Relaxed crystal structures

TlGeBr2Cl (Cm), relaxed in r2SCAN+rVV10:
{"group": "Cm", "cell": {"a": 8.036, "b": 7.643, "c": 5.285, "beta": 95.73}, "sites": [["Tl", "2a", 0, 0, 0], ["Ge", "2a", 0.4406, 0, 0.5363], ["Br", "4b", 0.1593, 0.253, 0.5697], ["Cl", "2a", 0.4022, 0, 0.0908]]}

TlGeI2Cl (Cm), relaxed in r2SCAN+rVV10:
{"group": "Cm", "cell": {"a": 8.42, "b": 8.304, "c": 5.27, "beta": 95.27}, "sites": [["Tl", "2a", 0, 0, 0], ["Ge", "2a", 0.4293, 0, 0.5135], ["I", "4b", 0.1613, 0.2531, 0.5563], ["Cl", "2a", 0.3906, 0, 0.0739]]}

TlGeI2Br (Cm), relaxed in r2SCAN+rVV10:
{"group": "Cm", "cell": {"a": 8.532, "b": 8.205, "c": 5.508, "beta": 93.72}, "sites": [["Tl", "2a", 0, 0, 0], ["Ge", "2a", 0.4226, 0, 0.5006], ["I", "4b", 0.1428, 0.2504, 0.5373], ["Br", "2a", 0.3863, 0, 0.0444]]}

TlGeI2Cl (Cc), relaxed in r2SCAN+rVV10:
{"group": "Cc", "cell": {"a": 12.698, "b": 8.224, "c": 8.318, "beta": 124.91}, "sites": [["Tl", "4a", 0, 0.2135, 0], ["Ge", "4a", 0.2345, 0.2591, 0.6779], ["I", "4a", 0.1672, 0.4826, 0.8665], ["I", "4a", 0.2547, 0.008, 0.4166], ["Cl", "4a", 0.4511, 0.3281, 0.8593]]}

TlGeI2Cl (Cmc21), relaxed in r2SCAN+rVV10:
{"group": "Cmc2_1", "cell": {"a": 4.325, "b": 14.587, "c": 10.704}, "sites": [["Tl", "4a", 0, 0.2722, 0.25], ["Ge", "4a", 0, -0.0092, 0.0223], ["Cl", "4a", 0, 0.9393, 0.2309], ["I", "4a", 0, 0.6324, 0.0594], ["I", "4a", 0, 0.6411, 0.4461]]}

TlGeI2Cl (Pm), relaxed in r2SCAN+rVV10:
{"group": "Pm", "cell": {"a": 8.555, "b": 4.266, "c": 5.405, "beta": 110.87}, "sites": [["Tl", "1a", 0.389, 0, 0.694], ["Ge", "1a", 0.9889, 0, -0.0058], ["Cl", "1a", 0.9983, 0, 0.4242], ["I", "1b", 0.2805, 0.5, 0.1292], ["I", "1b", 0.7375, 0.5, 0.818]]}

TlGeI2Cl (Pc), relaxed in r2SCAN+rVV10:
{"group": "Pc", "cell": {"a": 5.325, "b": 8.193, "c": 8.278, "beta": 91.34}, "sites": [["Tl", "2a", 0, 0.6545, 0.98], ["Ge", "2a", 0.4665, 0.7674, 0.394], ["I", "2a", 0.4965, 0.9355, 0.0601], ["I", "2a", 0.5057, 0.4348, 0.182], ["Cl", "2a", 0.0297, 0.7456, 0.3738]]}

TlGeI2Br (Pc), relaxed in r2SCAN+rVV10:
{"group": "Pc", "cell": {"a": 5.527, "b": 8.134, "c": 8.288, "beta": 91.35}, "sites": [["Tl", "2a", 0, 0.6571, 0.98], ["Ge", "2a", 0.4736, 0.7698, 0.4028], ["I", "2a", 0.4985, 0.9309, 0.0592], ["I", "2a", 0.504, 0.4352, 0.1826], ["Br", "2a", 0.0153, 0.7523, 0.3779]]}

TlGeBr2Cl (Cm), relaxed in PBE0:
{"group": "Cm", "cell": {"a": 8.792, "b": 7.762, "c": 5.587, "beta": 100.54}, "sites": [["Tl", "2a", 0, 0, 0], ["Ge", "2a", 0.4186, 0, 0.5646], ["Br", "4b", 0.1147, 0.2576, 0.6001], ["Cl", "2a", 0.3637, 0, 0.1408]]}
